Relaxed structures: P42/nmc ZrO2(101) on Imma Zn2SnO4(101) [spinel (111)]

3 cells of ZrO2(101) on 2 of Zn2SnO4(101), with [10-1] along [1-1-1]; the film is strained by −0.1% and −3.6% in the plane and +3.0% along its normal. The learned potential PET-MAD placed the film on the substrate, for up to three pairs of terminations. DFT then relaxed up to 6 Å on each side of the interface, with the rest of the substrate held and the rest of the film rigid, and the same atoms of each slab alone.

The interface (164 O, 20 Sn, 40 Zn and 42 Zr atoms), relaxed in r2SCAN+rVV10:
266
Lattice="-2.939 5.3651 0 -9.2958 -5.3651 0 0 0 60.48" pbc="T T F"
Zn -8.636 -0.339 7.518
Zn -5.716 1.658 8.33
Zn -8.955 -3.844 8.353
O -8.888 -1.935 8.435
O -10.181 0.592 8.41
O -7.394 0.719 8.4
O -4.175 0.649 8.539
O -5.74 3.475 8.522
O -1.223 0.619 8.576
O -2.545 3.327 8.61
O -5.854 -1.99 8.671
Zn -4.16 4.213 9.497
Sn -4.255 -1.083 9.611
Sn -2.668 1.545 9.615
Sn -10.418 -1.152 9.708
Sn -8.783 1.63 9.69
Zn -7.268 -1.124 9.857
O -8.858 -0.188 10.747
O -2.789 -0.178 10.818
O -7.302 2.487 10.844
O -4.04 2.52 10.83
O -10.462 -2.86 10.857
O -7.276 -2.903 10.874
O -11.836 -0.321 10.867
O -5.735 -0.325 10.886
Zn -8.883 -3.858 11.495
Zn -5.608 1.558 11.464
Zn -5.777 -1.985 12.148
Zn -2.704 3.379 12.11
Zn -8.966 -0.125 12.837
Zn -2.848 -0.125 12.837
O -10.571 -1.108 13.445
O -7.317 -1.101 13.45
O -4.454 -1.108 13.445
O -8.874 1.756 13.445
O -2.757 1.756 13.445
O -4.139 4.264 13.45
O -8.915 -3.779 13.456
O -5.736 1.586 13.456
Zn -10.49 -2.845 14.604
Sn -7.432 -2.845 14.604
Sn -11.96 -0.163 14.604
Sn -5.843 -0.163 14.604
Zn -7.312 2.52 14.604
Sn -4.253 2.52 14.604
O -8.928 -2.082 15.763
O -5.949 -1.912 15.752
O -10.485 0.775 15.758
O -7.231 0.782 15.763
O -4.368 0.775 15.758
O -1.114 0.782 15.763
O -5.75 3.283 15.763
O -2.77 3.453 15.752
Zn -8.837 -0.201 16.371
Zn -2.72 -0.201 16.371
Zn -9.027 -3.712 17.066
Zn -5.848 1.653 17.066
Zn -6.038 -1.859 17.76
Zn -2.86 3.506 17.76
O -10.508 -2.835 18.373
O -7.644 -2.842 18.368
O -8.927 -0.148 18.379
O -2.809 -0.148 18.379
O -12.065 0.022 18.368
O -5.947 0.022 18.368
O -7.329 2.53 18.373
O -4.466 2.523 18.368
Sn -9.033 -1.897 19.527
Zn -10.502 0.786 19.527
Sn -7.444 0.786 19.527
Zn -4.385 0.786 19.527
Sn -1.326 0.786 19.527
Sn -5.854 3.468 19.527
O -9.139 -3.646 20.675
O -10.421 -0.952 20.686
O -7.558 -0.959 20.681
O -4.304 -0.952 20.686
O -8.94 1.549 20.686
O -2.822 1.549 20.686
O -5.96 1.719 20.675
O -4.379 4.406 20.681
Zn -5.91 -1.935 21.294
Zn -2.731 3.43 21.294
Zn -9.039 -0.081 21.989
Zn -2.921 -0.081 21.989
Zn -9.229 -3.593 22.683
Zn -6.05 1.772 22.683
O -5.999 -1.882 23.303
O -9.137 -1.712 23.292
O -3.02 -1.712 23.292
O -10.52 0.796 23.296
O -7.656 0.789 23.292
O -4.402 0.796 23.296
O -1.538 0.789 23.292
O -2.821 3.483 23.303
Sn -10.634 -0.949 24.45
Zn -7.575 -0.949 24.45
Sn -4.516 -0.949 24.45
Sn -9.044 1.734 24.45
Sn -2.927 1.734 24.45
Zn -4.397 4.417 24.45
O -10.748 -2.693 25.605
O -7.494 -2.686 25.609
O -12.13 -0.185 25.609
O -6.013 -0.185 25.609
O -9.151 -0.015 25.598
O -3.033 -0.015 25.598
O -7.57 2.672 25.605
O -4.316 2.679 25.609
Zn -5.907 1.688 26.143
Zn -9.102 -3.669 26.284
Zn -6.24 -1.766 26.887
Zn -2.91 3.591 26.949
Zn -9.237 -0.062 27.62
Zn -3.042 0.021 27.569
O -4.718 -0.88 28.011
O -6.214 -3.518 28.078
O -5.915 1.682 28.149
O -2.965 1.883 28.164
O -10.822 -0.996 28.271
O -7.613 -1.036 28.348
O -4.361 4.47 28.304
O -9.182 -3.599 28.465
Zn -7.471 2.677 28.784
Sn -6.026 -0.041 29.371
Sn -4.437 2.61 29.371
Zn -1.49 2.583 29.388
Sn -7.512 -2.824 29.514
Sn -12.181 -0.034 29.579
O -5.864 -1.868 30.25
O -6.026 3.387 30.304
O -10.5 0.724 30.422
O -4.535 0.865 30.432
O -2.957 3.517 30.449
O -7.442 0.845 30.494
Zn -2.969 -0.157 30.858
O -1.383 0.966 30.863
Zn -8.961 -0.22 30.992
O -8.472 -2.092 31.191
Zn -7.357 2.567 31.406
O -8.838 -4.348 32.836
O -5.673 -2.598 32.824
O -2.912 -0.708 32.806
O -9.055 -0.292 33.023
O -2.797 3.166 33.103
Zr -7.94 -2.352 33.244
Zr -1.576 1.302 33.235
O -5.887 1.441 33.209
Zr -10.998 -0.577 33.847
Zr -4.733 3.052 33.884
Zr -4.797 -0.395 33.963
Zr -7.887 1.196 33.976
O -9.82 -2.476 34.159
O -6.87 -0.752 34.264
O -3.584 1.182 34.434
O -0.949 -0.247 34.582
O -7.051 -3.814 34.672
O -3.954 -2.111 34.784
O -10.914 -0.645 35.883
O -4.637 3.028 35.928
O -7.792 1.151 35.99
O -5.018 -0.171 36.12
O -8.077 -2.042 36.372
O -1.814 1.557 36.371
Zr -7.007 -3.901 36.734
Zr -0.807 -0.326 36.711
Zr -3.867 -2.161 36.829
Zr -3.769 1.398 36.902
Zr -10.014 -2.211 36.971
Zr -6.949 -0.47 36.956
O -2.776 -0.539 37.432
O -8.908 -4.174 37.476
O -5.817 -2.316 37.456
O -9.084 -0.165 37.777
O -5.925 1.611 37.768
O -2.884 3.421 37.775
O -9.93 -2.259 39.003
O -6.832 -0.471 39.003
O -3.733 1.317 39.003
O -7.11 -3.697 39.305
O -4.011 -1.909 39.305
O -0.912 -0.12 39.305
Zr -8.974 -0.25 39.852
Zr -5.876 1.538 39.852
Zr -2.777 3.327 39.852
Zr -9.061 -3.893 39.974
Zr -5.962 -2.105 39.974
Zr -2.864 -0.316 39.974
O -10.926 -0.447 40.526
O -7.827 1.342 40.526
O -4.729 3.13 40.526
O -8.107 -1.883 40.824
O -5.009 -0.095 40.824
O -1.91 1.693 40.824
O -8.98 -3.994 42.051
O -5.881 -2.206 42.051
O -2.783 -0.418 42.051
O -9.098 -0.067 42.353
O -6 1.721 42.353
O -2.901 3.51 42.353
Zr -8.024 -1.985 42.9
Zr -4.925 -0.197 42.9
Zr -1.827 1.592 42.9
Zr -11.05 -0.263 43.023
Zr -7.951 1.525 43.023
Zr -4.852 3.314 43.023
O -9.976 -2.182 43.574
O -6.877 -0.393 43.574
O -3.778 1.395 43.574
O -7.157 -3.619 43.872
O -4.058 -1.83 43.872
O -0.96 -0.042 43.872
O -10.968 -0.364 45.099
O -7.87 1.424 45.099
O -4.771 3.213 45.099
O -8.148 -1.802 45.401
O -5.049 -0.014 45.401
O -1.95 1.775 45.401
Zr -7.073 -3.72 45.948
Zr -3.975 -1.932 45.948
Zr -0.876 -0.143 45.948
Zr -10.099 -1.998 46.07
Zr -7 -0.21 46.07
Zr -3.902 1.579 46.07
O -9.025 -3.917 46.622
O -5.927 -2.128 46.622
O -2.828 -0.34 46.622
O -9.145 0.012 46.92
O -6.047 1.8 46.92
O -2.948 3.588 46.92
O -10.009 -2.055 48.143
O -6.91 -0.266 48.143
O -3.811 1.522 48.143
O -7.192 -3.515 48.423
O -4.094 -1.726 48.423
O -0.995 0.062 48.423
Zr -9.074 -0.086 49.008
Zr -5.976 1.702 49.008
Zr -2.877 3.49 49.008
Zr -9.15 -3.695 49.077
Zr -6.052 -1.906 49.077
Zr -2.953 -0.118 49.077
O -11.042 -0.256 49.678
O -7.943 1.533 49.678
O -4.845 3.321 49.678
O -8.13 -1.674 49.947
O -5.032 0.115 49.947
O -1.933 1.903 49.947
O -8.991 -3.712 51.14
O -5.892 -1.923 51.14
O -2.793 -0.135 51.14
O -9.214 0.13 51.351
O -6.115 1.918 51.351
O -3.017 3.707 51.351
Zr -8.057 -1.825 52.04
Zr -11.232 -0.11 51.998
Zr -4.958 -0.037 52.04
Zr -8.134 1.678 51.998
Zr -1.86 1.752 52.04
Zr -5.035 3.467 51.998
O -10.086 -1.893 52.728
O -6.987 -0.104 52.728
O -3.889 1.684 52.728
O -7.043 -3.342 52.968
O -3.944 -1.554 52.968
O -0.846 0.234 52.968

The strained slab of P42/nmc ZrO2(101) alone (84 O and 42 Zr atoms), relaxed in r2SCAN+rVV10:
126
Lattice="-2.939 5.3651 0 -9.2958 -5.3651 0 0 0 33.6" pbc="T T F"
O -9.098 -4.242 6.812
O -6.007 -2.466 6.806
O -2.904 -0.667 6.811
O -9.011 -0.351 7.03
O -5.911 1.44 7.031
O -2.813 3.229 7.031
Zr -11.044 -0.417 7.725
Zr -7.947 1.369 7.723
Zr -4.848 3.161 7.724
Zr -7.88 -2.141 7.757
Zr -4.78 -0.345 7.762
Zr -1.682 1.442 7.761
O -9.897 -2.361 8.41
O -6.798 -0.577 8.405
O -3.699 1.217 8.41
O -7.145 -3.896 8.617
O -4.05 -2.107 8.613
O -0.949 -0.317 8.615
O -10.962 -0.552 9.823
O -7.861 1.235 9.822
O -4.765 3.025 9.822
O -8.057 -1.995 10.073
O -4.959 -0.206 10.071
O -1.86 1.582 10.074
Zr -7.009 -3.913 10.683
Zr -3.91 -2.125 10.681
Zr -0.812 -0.336 10.683
Zr -10.027 -2.159 10.753
Zr -6.928 -0.372 10.752
Zr -3.83 1.418 10.753
O -8.97 -4.086 11.344
O -5.871 -2.298 11.342
O -2.774 -0.509 11.342
O -9.079 -0.192 11.615
O -5.981 1.597 11.615
O -2.884 3.385 11.615
O -9.95 -2.253 12.845
O -6.852 -0.464 12.845
O -3.753 1.324 12.845
O -7.13 -3.69 13.147
O -4.031 -1.902 13.147
O -0.932 -0.114 13.147
Zr -8.994 -0.243 13.694
Zr -5.896 1.545 13.694
Zr -2.797 3.333 13.694
Zr -9.081 -3.887 13.816
Zr -5.982 -2.098 13.816
Zr -2.884 -0.31 13.816
O -10.946 -0.44 14.368
O -7.848 1.348 14.368
O -4.749 3.137 14.368
O -8.127 -1.877 14.666
O -5.029 -0.088 14.666
O -1.93 1.7 14.666
O -9 -3.988 15.893
O -5.901 -2.199 15.893
O -2.803 -0.411 15.893
O -9.118 -0.06 16.195
O -6.02 1.728 16.195
O -2.921 3.517 16.195
Zr -8.044 -1.978 16.741
Zr -4.945 -0.19 16.741
Zr -1.847 1.598 16.741
Zr -11.07 -0.256 16.864
Zr -7.971 1.532 16.864
Zr -4.872 3.32 16.864
O -9.996 -2.175 17.416
O -6.897 -0.387 17.416
O -3.799 1.402 17.416
O -7.177 -3.612 17.714
O -4.078 -1.823 17.714
O -0.98 -0.035 17.714
O -10.988 -0.358 18.941
O -7.89 1.431 18.941
O -4.791 3.219 18.941
O -8.168 -1.795 19.242
O -5.069 -0.007 19.242
O -1.971 1.782 19.242
Zr -7.093 -3.713 19.79
Zr -3.995 -1.925 19.79
Zr -0.896 -0.137 19.79
Zr -10.119 -1.992 19.912
Zr -7.021 -0.203 19.912
Zr -3.922 1.585 19.912
O -9.045 -3.91 20.464
O -5.947 -2.122 20.464
O -2.848 -0.333 20.464
O -9.165 0.018 20.762
O -6.067 1.807 20.762
O -2.968 3.595 20.762
O -10.029 -2.048 21.985
O -6.93 -0.26 21.985
O -3.832 1.529 21.985
O -7.213 -3.508 22.265
O -4.114 -1.72 22.265
O -1.015 0.068 22.265
Zr -9.094 -0.08 22.849
Zr -5.996 1.709 22.849
Zr -2.897 3.497 22.849
Zr -9.171 -3.688 22.919
Zr -6.072 -1.9 22.919
Zr -2.973 -0.111 22.919
O -11.062 -0.249 23.52
O -7.963 1.539 23.52
O -4.865 3.328 23.52
O -8.15 -1.667 23.788
O -5.052 0.121 23.788
O -1.953 1.91 23.788
O -9.011 -3.705 24.982
O -5.912 -1.917 24.982
O -2.813 -0.128 24.982
O -9.234 0.137 25.193
O -6.136 1.925 25.193
O -3.037 3.714 25.193
Zr -11.252 -0.103 25.84
Zr -8.154 1.685 25.84
Zr -5.055 3.473 25.84
Zr -8.077 -1.818 25.882
Zr -4.979 -0.03 25.882
Zr -1.88 1.759 25.882
O -10.106 -1.886 26.57
O -7.007 -0.097 26.57
O -3.909 1.691 26.57
O -7.063 -3.336 26.809
O -3.964 -1.547 26.809
O -0.866 0.241 26.809
